Relaxed crystal structures

Dy2Cu2Ge3 (Cmcm), relaxed in r2SCAN:
{"group": "Cmcm", "cell": {"a": 4.216, "b": 17.913, "c": 6.671}, "sites": [["Dy", "4c", 0, 0.0512, 0.25], ["Dy", "4c", 0, 0.8421, 0.25], ["Cu", "8f", 0, 0.3074, 0.5607], ["Ge", "4c", 0, 0.2218, 0.25], ["Ge", "8f", 0, 0.4351, 0.0617]]}

Sr2Mg2Ge3 (Cmcm), relaxed in r2SCAN:
{"group": "Cmcm", "cell": {"a": 4.719, "b": 19.555, "c": 7.374}, "sites": [["Sr", "4c", 0, 0.0479, 0.25], ["Sr", "4c", 0, 0.8543, 0.25], ["Mg", "8f", 0, 0.3096, 0.5508], ["Ge", "4c", 0, 0.2229, 0.25], ["Ge", "8f", 0, 0.442, 0.0746]]}

Ca3Al2Ge2 (Immm), relaxed in r2SCAN:
{"group": "Immm", "cell": {"a": 4.569, "b": 4.107, "c": 18.51}, "sites": [["Ca", "2a", 0, 0, 0], ["Ca", "4j", 0.5, 0, 0.6858], ["Al", "4i", 0, 0, 0.5681], ["Ge", "4j", 0.5, 0, 0.1456]]}

Sr3Al2Ge2 (Immm), relaxed in r2SCAN:
{"group": "Immm", "cell": {"a": 4.87, "b": 4.235, "c": 19.231}, "sites": [["Sr", "2a", 0, 0, 0], ["Sr", "4j", 0.5, 0, 0.6844], ["Al", "4i", 0, 0, 0.5665], ["Ge", "4j", 0.5, 0, 0.1405]]}

SrCa2Al2Ge2 (Immm), relaxed in r2SCAN:
{"group": "Immm", "cell": {"a": 4.685, "b": 4.166, "c": 18.564}, "sites": [["Sr", "2a", 0, 0, 0], ["Ca", "4j", 0.5, 0, 0.6865], ["Al", "4i", 0, 0, 0.5696], ["Ge", "4j", 0.5, 0, 0.1466]]}

BaSr2Al2Ge2 (Immm), relaxed in r2SCAN:
{"group": "Immm", "cell": {"a": 5.016, "b": 4.288, "c": 19.296}, "sites": [["Ba", "2a", 0, 0, 0], ["Sr", "4j", 0.5, 0, 0.6853], ["Al", "4i", 0, 0, 0.568], ["Ge", "4j", 0.5, 0, 0.142]]}

SrZn2Al2Ge2 (P-3m1), relaxed in r2SCAN:
{"group": "P-3m1", "cell": {"a": 4.222, "c": 10.017}, "sites": [["Sr", "1a", 0, 0, 0], ["Ge", "2d", "1/3", "2/3", 0.2007], ["Zn", "2d", "1/3", "2/3", 0.7138], ["Al", "2d", "1/3", "2/3", 0.4414]]}

SrZn2Al2Ge2 (P-3m1), relaxed in r2SCAN:
{"group": "P-3m1", "cell": {"a": 4.171, "c": 10.053}, "sites": [["Sr", "1a", 0, 0, 0], ["Ge", "2d", "1/3", "2/3", 0.2047], ["Al", "2d", "1/3", "2/3", 0.7065], ["Zn", "2d", "1/3", "2/3", 0.4488]]}

SrZn2Al2Ge2 (R-3m), relaxed in r2SCAN:
{"group": "R-3m", "cell": {"a": 4.532, "c": 23.749}, "sites": [["Sr", "3a", 0, 0, 0], ["Ge", "6c", 0, 0, 0.2504], ["Al", "6c", 0, 0, 0.442], ["Zn", "6c", 0, 0, 0.1425]]}

SrZn2Al2Ge2 (R-3m), relaxed in r2SCAN:
{"group": "R-3m", "cell": {"a": 4.232, "c": 28.324}, "sites": [["Sr", "3a", 0, 0, 0], ["Ge", "6c", 0, 0, 0.4069], ["Al", "6c", 0, 0, 0.2337], ["Zn", "6c", 0, 0, 0.1431]]}

CaZn2Al2Ge2 (P-3m1), relaxed in r2SCAN:
{"group": "P-3m1", "cell": {"a": 4.122, "c": 9.742}, "sites": [["Ca", "1a", 0, 0, 0], ["Ge", "2d", "1/3", "2/3", 0.1933], ["Al", "2d", "1/3", "2/3", 0.713], ["Zn", "2d", "1/3", "2/3", 0.446]]}

CaZn2Al2Ge2 (P-3m1), relaxed in PBEsol:
{"group": "P-3m1", "cell": {"a": 4.101, "c": 9.667}, "sites": [["Ca", "1a", 0, 0, 0], ["Ge", "2d", "1/3", "2/3", 0.1901], ["Al", "2d", "1/3", "2/3", 0.7135], ["Zn", "2d", "1/3", "2/3", 0.4452]]}

CaZn2Ga2Ge2 (P-3m1), relaxed in PBEsol:
{"group": "P-3m1", "cell": {"a": 4.089, "c": 9.667}, "sites": [["Ca", "1a", 0, 0, 0], ["Ge", "2d", "1/3", "2/3", 0.1905], ["Ga", "2d", "1/3", "2/3", 0.7103], ["Zn", "2d", "1/3", "2/3", 0.4459]]}

MgZn2Al2Ge2 (P-3m1), relaxed in PBEsol:
{"group": "P-3m1", "cell": {"a": 4.035, "c": 9.33}, "sites": [["Mg", "1a", 0, 0, 0], ["Ge", "2d", "1/3", "2/3", 0.1732], ["Al", "2d", "1/3", "2/3", 0.7188], ["Zn", "2d", "1/3", "2/3", 0.4404]]}

CaMgZn4Al4Ge4 (P-3m1), relaxed in r2SCAN:
{"group": "P-3m1", "cell": {"a": 4.082, "c": 19.124}, "sites": [["Ca", "1a", 0, 0, 0], ["Mg", "1b", 0, 0, 0.5], ["Ge", "2d", "1/3", "2/3", 0.0991], ["Ge", "2d", "1/3", "2/3", 0.5861], ["Al", "2d", "1/3", "2/3", 0.8526], ["Al", "2d", "1/3", "2/3", 0.3638], ["Zn", "2d", "1/3", "2/3", 0.2279], ["Zn", "2d", "1/3", "2/3", 0.7157]]}

CaMgZn4Al4Ge4 (P3m1), relaxed in r2SCAN:
{"group": "P3m1", "cell": {"a": 4.095, "c": 19.031}, "sites": [["Ca", "1a", 0, 0, 0], ["Ge", "1b", "1/3", "2/3", 0.0989], ["Al", "1c", "2/3", "1/3", 0.148], ["Zn", "1b", "1/3", "2/3", 0.2276], ["Zn", "1c", "2/3", "1/3", 0.2875], ["Zn", "1b", "1/3", "2/3", 0.3564], ["Zn", "1c", "2/3", "1/3", 0.4161], ["Al", "1b", "1/3", "2/3", 0.4948], ["Ge", "1c", "2/3", "1/3", 0.5459], ["Mg", "1a", 0, 0, 0.6303], ["Ge", "1b", "1/3", "2/3", 0.7179], ["Al", "1c", "2/3", "1/3", 0.7624], ["Al", "1b", "1/3", "2/3", 0.8566], ["Ge", "1c", "2/3", "1/3", 0.9003]]}

CaMgZn4Al4Ge4 (P-3m1), relaxed in r2SCAN:
{"group": "P-3m1", "cell": {"a": 4.095, "c": 38.029}, "sites": [["Ca", "2c", 0, 0, 0.0949], ["Mg", "2c", 0, 0, 0.2797], ["Al", "2d", "1/3", "2/3", 0.0237], ["Ge", "2d", "1/3", "2/3", 0.9548], ["Ge", "2d", "1/3", "2/3", 0.1446], ["Al", "2d", "1/3", "2/3", 0.8336], ["Al", "2d", "1/3", "2/3", 0.2136], ["Ge", "2d", "1/3", "2/3", 0.7642], ["Ge", "2d", "1/3", "2/3", 0.3216], ["Al", "2d", "1/3", "2/3", 0.6525], ["Zn", "2d", "1/3", "2/3", 0.3865], ["Zn", "2d", "1/3", "2/3", 0.5827], ["Zn", "2d", "1/3", "2/3", 0.4512], ["Zn", "2d", "1/3", "2/3", 0.5167]]}

CaZn2Al2Ge2 (P-3m1), relaxed in r2SCAN:
{"group": "P-3m1", "cell": {"a": 4.125, "c": 19.426}, "sites": [["Ca", "2c", 0, 0, 0.1852], ["Al", "2d", "1/3", "2/3", 0.0468], ["Ge", "2d", "1/3", "2/3", 0.9117], ["Ge", "2d", "1/3", "2/3", 0.2819], ["Al", "2d", "1/3", "2/3", 0.6704], ["Zn", "2d", "1/3", "2/3", 0.4079], ["Zn", "2d", "1/3", "2/3", 0.5342]]}

CaZn2Al2Ge2 (P-6m2), relaxed in r2SCAN:
{"group": "P-6m2", "cell": {"a": 4.119, "c": 19.548}, "sites": [["Zn", "1c", "1/3", "2/3", 0], ["Al", "2i", "2/3", "1/3", 0.0747], ["Ge", "2h", "1/3", "2/3", 0.1231], ["Ca", "2g", 0, 0, 0.2201], ["Ge", "2i", "2/3", "1/3", 0.3135], ["Al", "2h", "1/3", "2/3", 0.3637], ["Zn", "2i", "2/3", "1/3", 0.4383], ["Zn", "1d", "1/3", "2/3", 0.5]]}

CaZn2Al2Ge2 (P-3m1), relaxed in r2SCAN:
{"group": "P-3m1", "cell": {"a": 4.127, "c": 29.101}, "sites": [["Ca", "1a", 0, 0, 0], ["Ca", "2c", 0, 0, 0.2472], ["Ge", "2d", "1/3", "2/3", 0.0645], ["Al", "2d", "1/3", "2/3", 0.9077], ["Al", "2d", "1/3", "2/3", 0.1548], ["Ge", "2d", "1/3", "2/3", 0.8176], ["Ge", "2d", "1/3", "2/3", 0.3113], ["Al", "2d", "1/3", "2/3", 0.6565], ["Zn", "2d", "1/3", "2/3", 0.3955], ["Zn", "2d", "1/3", "2/3", 0.5651], ["Zn", "2d", "1/3", "2/3", 0.4797]]}
